Relaxed structures: amorphous Fe62B26Mo12

A learned potential made each cell by melting and quenching, and DFT then relaxed it at 0 K.

A cell of the glass, with its volume free (26 B, 62 Fe and 12 Mo atoms), relaxed in r2SCAN:
100
Lattice="10.2335 0 0 0 10.2335 0 0 0 10.2335" pbc="T T T"
Fe 3.649 7.788 0.043
B 6.174 9.965 0.014
Mo 4.036 3.673 0.65
Fe 1.211 7.694 0.703
B 9.025 0.295 0.773
Fe 7.685 5.651 0.935
Fe 8.954 7.838 1.041
Fe 6.327 7.886 1.089
Mo 0.701 1.709 1.227
B 7.708 3.594 1.528
Fe 2.074 9.695 1.541
Mo 4.605 9.633 1.608
Fe 2.079 5.664 1.669
Mo 4.623 6.087 1.723
B 2.049 3.477 1.766
Fe 7.343 10.01 1.752
Fe 10.086 4.146 1.872
B 0.058 6.375 1.909
Fe 8.567 1.906 2.107
Fe 5.924 1.952 2.094
B 3.03 7.721 2.25
Fe 3.35 1.553 2.307
Fe 9.956 9.929 2.493
Fe 6.02 4.214 2.699
B 8.78 6.323 2.714
Fe 1.029 7.936 3.078
B 1.435 0.781 3.193
B 1.666 2.598 3.206
B 1.659 4.408 3.238
B 6.702 8.782 3.187
Fe 3.644 3.854 3.291
Fe 6.832 6.608 3.299
Fe 8.295 4.448 3.407
Fe 4.876 7.877 3.58
Fe 8.928 8.177 3.81
Mo 5.405 0.289 3.911
B 4.895 5.539 3.945
Fe 0.184 5.609 3.879
Fe 9.972 2.019 4.006
Mo 2.966 9.418 3.952
Fe 8.099 0.221 4.097
Mo 2.771 6.319 4.145
Fe 7.256 2.49 4.169
Fe 2.57 1.582 4.819
Fe 4.876 2.627 4.969
B 0.429 7.437 4.997
Fe 0.473 9.698 4.963
Fe 1.599 3.751 5.137
Fe 8.493 6.317 5.196
Fe 6.464 4.673 5.296
Fe 6.995 8.514 5.261
Fe 5.282 6.77 5.584
B 8.497 1.758 5.713
Fe 9.073 3.85 5.713
Fe 3.905 4.7 5.948
Fe 6.463 0.924 6.108
Fe 2.2 8.016 6.094
B 2.372 10.123 6.081
Fe 4.8 9.122 6.208
B 7.14 2.896 6.271
Mo 0.495 1.675 6.438
Mo 0.939 5.783 6.413
Fe 8.666 9.998 6.511
Fe 9.612 7.857 6.841
B 9.046 5.623 6.992
B 5.566 5.394 7.174
B 6.766 9.217 7.209
Mo 3.57 1.353 7.289
Fe 6.991 7.037 7.305
Fe 2.321 3.634 7.455
Fe 3.892 6.724 7.568
Fe 1.056 9.582 7.65
Fe 7.466 4.511 7.732
Mo 5.342 3.158 7.78
Fe 8.252 2.037 7.892
Fe 9.992 4.009 7.985
B 9.683 0.49 8.149
Fe 3.415 9.2 8.092
Fe 5.855 0.481 8.29
B 1.37 5.19 8.502
Fe 1.54 7.328 8.501
Fe 0.86 1.944 8.783
Fe 8.754 6.377 8.834
Fe 5.547 8.413 8.885
B 3.176 2.621 9.048
Mo 8.097 9.344 9.132
Fe 5.642 5.924 9.345
B 9.961 7.914 9.295
Fe 3.035 5.644 9.574
B 7.206 7.276 9.62
B 2.163 9.022 9.624
B 9.334 1.302 9.661
Fe 2.642 0.732 9.866
Fe 0.328 9.767 9.925
Fe 8.996 3.491 10.044
Fe 1.619 3.744 9.984
Fe 4.826 1.494 10.117
Fe 0.19 5.677 10.145
Fe 7.313 1.548 10.181
Fe 6.407 3.765 10.158

A cell of the glass, with its volume free (26 B, 62 Fe and 12 Mo atoms), relaxed in r2SCAN:
100
Lattice="10.2186 0 0 0 10.2186 0 0 0 10.2186" pbc="T T T"
Fe 2.08 8.368 0.127
B 2.985 10.164 0.058
Fe 0.526 3.901 0.155
B 2.326 5.035 0.221
B 1.176 6.385 0.162
Fe 7.223 7.515 0.158
B 4.358 2.525 0.316
Fe 9.231 5.972 0.396
Fe 4.759 8.816 0.55
B 5.454 6.469 0.604
Fe 9.647 9.109 0.569
B 8.681 3.53 0.714
Fe 6.982 10.159 0.883
Fe 7.018 4.996 1.128
Fe 3.373 6.611 1.081
B 5.553 1.548 1.33
Fe 1.249 0.271 1.384
Fe 3.598 1.005 1.621
B 5.457 3.365 1.555
Mo 3.007 3.571 1.899
Fe 7.466 2.415 2.03
Fe 0.1 2.457 1.977
Fe 1.106 5.268 2.005
Fe 1.015 7.571 2.145
Fe 8.655 7.772 2.201
Fe 4.971 5.232 2.417
Fe 3.23 8.772 2.45
Fe 8.784 0.396 2.522
Fe 9.135 4.538 2.512
Fe 5.684 7.544 2.502
B 0.101 9.288 2.572
B 1.944 1.739 2.682
Fe 5.436 10.117 2.728
Fe 5.179 2.221 3.437
Fe 7.467 6.169 3.411
Fe 3.161 6.561 3.548
B 7.15 1.055 3.737
Fe 6.611 4.034 3.68
B 2.092 4.878 3.726
Fe 7.299 9.049 3.732
Fe 0.557 0.657 3.958
Fe 1.288 3.118 4.121
Mo 3.116 0.491 4.18
Fe 0.34 6.031 4.216
Mo 8.871 2.703 4.286
Fe 9.726 8.617 4.355
Fe 3.75 3.954 4.478
B 8.719 5.023 4.563
B 6.464 7.412 4.684
Fe 4.714 8.542 4.695
Fe 5.114 5.843 4.836
Mo 1.877 8.376 4.806
B 6.851 2.281 4.976
B 3.957 2.063 5.226
Fe 5.678 0.553 5.285
Mo 8.406 0.327 5.54
Fe 8.441 7.09 5.454
B 0.26 1.918 5.648
B 6.784 8.835 5.733
Fe 2.335 5.338 5.833
Fe 5.335 3.069 6.133
Mo 7.216 4.801 6.199
B 3.346 9.405 6.219
Mo 10.031 4.162 6.296
Fe 1.535 0.315 6.412
Fe 3.642 7.335 6.537
Mo 2.145 2.77 6.632
Fe 0.679 6.842 6.552
Fe 6.15 7.056 6.747
Fe 9.991 9.009 6.81
Fe 7.642 2.347 6.908
Fe 3.868 1.047 7.007
B 1.865 8.481 7.149
Fe 4.467 5.094 7.324
Fe 5.384 9.335 7.28
Fe 9.845 1.545 7.604
Fe 7.761 8.643 7.644
B 5.778 1.659 7.711
B 6.289 3.712 7.926
Mo 8.592 6.41 7.885
Fe 7.341 0.617 8.446
B 0.608 3.168 8.409
Fe 3.268 9.311 8.399
Fe 4.34 2.881 8.475
Fe 0.575 5.364 8.492
Fe 2.505 4.143 8.598
Fe 2.605 6.631 8.62
B 9.286 9.865 8.602
Mo 8.616 3.921 8.683
Fe 4.921 7.317 8.897
Fe 1.103 10.164 8.924
Fe 6.508 5.52 8.958
Fe 0.178 7.778 9
B 6.29 9.136 9.248
Fe 4.87 0.666 9.474
B 8.028 9.259 9.587
Fe 2.15 1.955 9.82
Mo 6.644 2.623 9.863
Mo 9.24 1.439 10.132
Fe 4.495 4.678 10.14

A cell of the glass, with its volume free (26 B, 62 Fe and 12 Mo atoms), relaxed in r2SCAN:
100
Lattice="10.2127 0 0 0 10.2127 0 0 0 10.2127" pbc="T T T"
Mo 3.817 0.589 0.265
Fe 4.748 7.036 0.38
Fe 0.916 7.086 0.366
B 10.198 1.095 0.487
B 7.348 4.397 0.541
B 8.963 5.332 0.507
Fe 7.153 6.582 0.513
Fe 9.897 9.124 0.869
Mo 8.035 0.751 1.006
B 2.808 6.802 1.049
Fe 9.162 3.136 1.065
Fe 1.45 2.584 1.189
Fe 3.179 4.841 1.43
Mo 5.667 9.066 1.403
Fe 1.707 0.244 1.502
B 7.847 8.421 1.5
Fe 5.567 4.532 1.613
Fe 0.579 4.864 1.569
B 7.161 3.029 1.694
Fe 5.794 1.519 1.954
Fe 9.262 6.973 1.975
Fe 2.927 8.564 1.997
Fe 3.728 2.631 2.429
Fe 8.105 4.814 2.484
Fe 10.041 1.14 2.595
Fe 3.895 0.313 2.929
B 0.197 3.218 2.882
Mo 4.298 6.679 2.885
Fe 6.719 6.871 2.87
Fe 1.508 6.658 2.963
Fe 0.185 8.775 3.302
Fe 8.004 2.055 3.412
B 4.182 4.476 3.385
Mo 7.634 9.54 3.369
B 1.945 9.954 3.52
Fe 6.07 3.405 3.637
Fe 2.009 4.193 3.679
Fe 1.838 1.834 3.769
Fe 9.997 5.133 3.948
Fe 5.113 8.732 4.16
B 9.297 0.434 4.273
Fe 8.589 7.082 4.322
Fe 5.832 0.928 4.468
Fe 2.565 8.203 4.508
B 5.209 4.941 4.787
Fe 7.715 4.546 4.869
Fe 3.391 5.83 4.902
Mo 9.926 2.68 5.035
B 1.361 5.872 5.043
Mo 3.988 3.044 5.204
B 9.007 9.063 5.204
Mo 3.371 0.361 5.326
B 7.047 2.522 5.333
Fe 0.731 10.17 5.307
Fe 6.161 6.629 5.392
Fe 0.355 7.635 5.563
Fe 8.155 0.776 5.841
Fe 6.919 8.942 6.046
B 2.242 6.904 6.234
Fe 1.907 2.187 6.286
B 5.119 9.832 6.327
Fe 9.689 5.096 6.352
Fe 4.23 7.981 6.426
Fe 6.084 4.031 6.62
Fe 1.885 4.608 6.739
B 7.541 5.477 6.653
Fe 5.791 1.483 6.827
Fe 8.547 7.167 6.783
Fe 4.238 5.509 7.04
Fe 8.198 2.883 7.107
Fe 1.865 9.051 7.178
Fe 10.195 1.15 7.317
B 0.201 3.271 7.309
Fe 9.465 9.185 7.472
Fe 3.435 0.668 7.831
Fe 4.05 3.133 7.811
B 2.887 7.124 7.801
Fe 6.41 6.828 7.882
Fe 0.876 6.935 7.937
B 7.488 8.575 7.92
Fe 7.6 0.687 8.313
B 4.434 7.081 8.521
Fe 1.838 2.639 8.647
Mo 5.353 9.219 8.563
Mo 7.949 4.792 8.702
B 5.222 1.399 8.828
Fe 9.407 2.293 9.147
Mo 0.298 4.749 9.087
B 0.533 8.619 9.125
Fe 1.292 0.338 9.217
Mo 5.384 4.97 9.332
Fe 2.81 5.729 9.332
Fe 9.06 7.141 9.265
B 9.393 0.123 9.371
Fe 2.824 8.38 9.592
Fe 6.627 2.627 9.797
Fe 7.634 8.979 9.788
B 6.122 0.507 10.097
Fe 3.965 2.998 10.173
B 2.069 4.028 10.161

A cell of the glass, with its volume free (26 B, 62 Fe and 12 Mo atoms), relaxed in r2SCAN:
100
Lattice="10.2089 0 0 0 10.2089 0 0 0 10.2089" pbc="T T T"
Fe 1.133 3.328 0.299
Mo 2.641 5.614 0.28
Fe 1.157 9.568 0.334
B 7.351 0.736 0.525
B 5.454 1.346 0.493
Fe 3.065 8.216 0.68
Fe 8.771 9.162 0.702
Fe 8.961 3.803 0.762
Fe 8.398 6.33 0.771
Fe 9.484 1.341 0.888
Mo 5.397 6.875 0.928
Mo 3.692 2.882 1.083
Fe 5.941 9.564 1.124
Fe 0.365 7.47 1.206
B 7.311 8.031 1.54
Mo 6.64 4.411 1.56
B 4.408 4.929 1.696
Fe 1.753 1.165 1.779
Fe 0.467 5.038 1.909
Fe 6.678 1.851 2.107
B 1.877 6.613 2.131
B 0.009 9.687 2.096
B 0.122 2.78 2.169
B 4.293 8.767 2.237
B 1.775 3.241 2.288
Fe 4.181 0.655 2.521
B 7.128 6.526 2.462
Fe 1.887 8.851 2.727
Fe 8.149 10.134 2.73
Fe 3.628 6.997 2.924
Fe 8.916 7.819 3.03
Fe 2.843 4.797 3.056
Fe 8.555 2.865 3.32
Fe 5.043 2.995 3.343
Fe 8.711 5.336 3.372
Fe 5.412 5.575 3.401
Mo 6.042 8.289 3.429
Fe 0.259 0.975 3.641
B 2.42 0.521 3.868
B 6.863 4.135 3.929
Fe 0.789 6.615 3.907
Fe 6.2 0.431 4.026
Fe 0.571 3.886 4.034
Fe 2.683 2.612 4.134
Fe 3.714 9.209 4.325
B 2.609 7.494 4.601
Fe 7.029 6.409 4.786
Fe 1.147 9.157 4.948
Fe 8.449 0.959 4.964
B 9.033 6.881 4.954
Fe 4.406 1.202 5.241
Fe 6.608 2.468 5.215
Fe 8.004 8.794 5.22
Fe 4.685 6.875 5.277
Fe 4.905 4.282 5.359
Fe 2.567 5.301 5.479
B 5.202 9.189 5.631
B 1.483 7.122 5.838
B 1.47 3.442 5.862
Fe 7.655 4.463 5.95
Fe 2.121 0.808 6.009
Fe 9.577 2.894 5.954
Mo 10.157 5.407 6.163
Fe 9.951 7.979 6.423
Fe 6.656 0.126 6.521
Fe 3.233 8.121 6.498
B 6.023 5.826 6.639
Fe 3.252 2.84 6.873
Mo 9.891 0.303 6.953
B 5.486 1.797 7.047
Fe 7.98 6.798 7.048
B 0.987 2.224 7.068
Fe 7.737 2.091 7.337
Fe 5.806 7.982 7.308
Fe 4.11 0.106 7.461
Fe 5.98 3.732 7.532
B 7.98 8.935 7.469
Mo 3.952 5.23 7.713
Fe 1.702 6.53 7.775
Fe 1.376 4.11 7.963
Mo 1.764 9.211 8.087
Fe 8.584 4.376 8.216
Fe 9.755 2.442 8.76
Fe 6.493 5.765 8.757
Fe 3.725 7.442 8.801
Mo 9.69 8.137 8.84
Fe 6.009 0.187 8.908
Fe 8.261 0.284 8.95
Fe 4.59 2.247 8.89
Mo 1.968 1.506 8.951
B 8.45 6.321 8.952
B 0.028 0.314 9.183
B 2.997 3.633 9.225
Fe 7.119 8.06 9.424
Fe 0.119 5.55 9.51
B 1.529 7.461 9.62
B 5.071 8.653 9.622
Mo 7.041 2.744 9.74
Fe 4.916 4.545 9.87
Fe 3.743 0.163 10.174
